Relaxed crystal structures

TiNb2WC4 (P3m1), relaxed in r2SCAN:
{"group": "P3m1", "cell": {"a": 3.078, "c": 10.413}, "sites": [["C", "1a", 0, 0, 0], ["C", "1a", 0, 0, 0.2464], ["C", "1b", "1/3", "2/3", 0.4862], ["C", "1b", "1/3", "2/3", 0.7489], ["Nb", "1a", 0, 0, 0.6188], ["W", "1b", "1/3", "2/3", 0.1232], ["Ti", "1c", "2/3", "1/3", 0.3707], ["Nb", "1c", "2/3", "1/3", 0.8684]]}

Sc2NbWCN3 (P3m1), relaxed in r2SCAN:
{"group": "P3m1", "cell": {"a": 3.052, "c": 10.634}, "sites": [["C", "1a", 0, 0, 0], ["N", "1a", 0, 0, 0.2417], ["N", "1b", "1/3", "2/3", 0.4878], ["N", "1b", "1/3", "2/3", 0.7404], ["Nb", "1a", 0, 0, 0.6152], ["W", "1b", "1/3", "2/3", 0.1181], ["Sc", "1c", "2/3", "1/3", 0.3688], ["Sc", "1c", "2/3", "1/3", 0.8676]]}

ScTiWReC4 (P3m1), relaxed in r2SCAN:
{"group": "P3m1", "cell": {"a": 3.027, "c": 10.521}, "sites": [["C", "1a", 0, 0, 0], ["C", "1a", 0, 0, 0.2454], ["C", "1b", "1/3", "2/3", 0.4874], ["C", "1b", "1/3", "2/3", 0.7253], ["Re", "1a", 0, 0, 0.6069], ["W", "1b", "1/3", "2/3", 0.1213], ["Ti", "1c", "2/3", "1/3", 0.3578], ["Sc", "1c", "2/3", "1/3", 0.8683]]}

ScHfWReC4 (P3m1), relaxed in r2SCAN:
{"group": "P3m1", "cell": {"a": 3.087, "c": 10.657}, "sites": [["C", "1a", 0, 0, 0], ["C", "1a", 0, 0, 0.2383], ["C", "1b", "1/3", "2/3", 0.5002], ["C", "1b", "1/3", "2/3", 0.7312], ["Re", "1a", 0, 0, 0.6154], ["W", "1b", "1/3", "2/3", 0.1187], ["Hf", "1c", "2/3", "1/3", 0.3621], ["Sc", "1c", "2/3", "1/3", 0.8713]]}

ScHfMoReC4 (P3m1), relaxed in r2SCAN:
{"group": "P3m1", "cell": {"a": 3.088, "c": 10.649}, "sites": [["C", "1a", 0, 0, 0], ["C", "1a", 0, 0, 0.2376], ["C", "1b", "1/3", "2/3", 0.4997], ["C", "1b", "1/3", "2/3", 0.731], ["Re", "1a", 0, 0, 0.6151], ["Mo", "1b", "1/3", "2/3", 0.1187], ["Hf", "1c", "2/3", "1/3", 0.3616], ["Sc", "1c", "2/3", "1/3", 0.8713]]}

ScHfNb2CN3 (P3m1), relaxed in r2SCAN:
{"group": "P3m1", "cell": {"a": 3.111, "c": 10.636}, "sites": [["C", "1a", 0, 0, 0], ["N", "1a", 0, 0, 0.254], ["N", "1b", "1/3", "2/3", 0.4973], ["N", "1b", "1/3", "2/3", 0.7489], ["Nb", "1a", 0, 0, 0.6213], ["Nb", "1b", "1/3", "2/3", 0.1245], ["Sc", "1c", "2/3", "1/3", 0.3718], ["Hf", "1c", "2/3", "1/3", 0.8793]]}

ScTiNb2CN3 (P3m1), relaxed in r2SCAN:
{"group": "P3m1", "cell": {"a": 3.053, "c": 10.477}, "sites": [["C", "1a", 0, 0, 0], ["N", "1a", 0, 0, 0.2603], ["N", "1b", "1/3", "2/3", 0.5098], ["N", "1b", "1/3", "2/3", 0.7663], ["Nb", "1a", 0, 0, 0.637], ["Nb", "1b", "1/3", "2/3", 0.1283], ["Sc", "1c", "2/3", "1/3", 0.3829], ["Ti", "1c", "2/3", "1/3", 0.8892]]}

ScTiTa2CN3 (P3m1), relaxed in r2SCAN:
{"group": "P3m1", "cell": {"a": 3.046, "c": 10.47}, "sites": [["C", "1a", 0, 0, 0], ["N", "1a", 0, 0, 0.2589], ["N", "1b", "1/3", "2/3", 0.5095], ["N", "1b", "1/3", "2/3", 0.7645], ["Ta", "1a", 0, 0, 0.6363], ["Ta", "1b", "1/3", "2/3", 0.1272], ["Sc", "1c", "2/3", "1/3", 0.3827], ["Ti", "1c", "2/3", "1/3", 0.8893]]}

ScTiTaNbCN3 (P3m1), relaxed in r2SCAN:
{"group": "P3m1", "cell": {"a": 3.05, "c": 10.469}, "sites": [["C", "1a", 0, 0, 0], ["N", "1a", 0, 0, 0.2586], ["N", "1b", "1/3", "2/3", 0.5087], ["N", "1b", "1/3", "2/3", 0.7656], ["Nb", "1a", 0, 0, 0.6363], ["Ta", "1b", "1/3", "2/3", 0.1271], ["Sc", "1c", "2/3", "1/3", 0.3824], ["Ti", "1c", "2/3", "1/3", 0.8892]]}
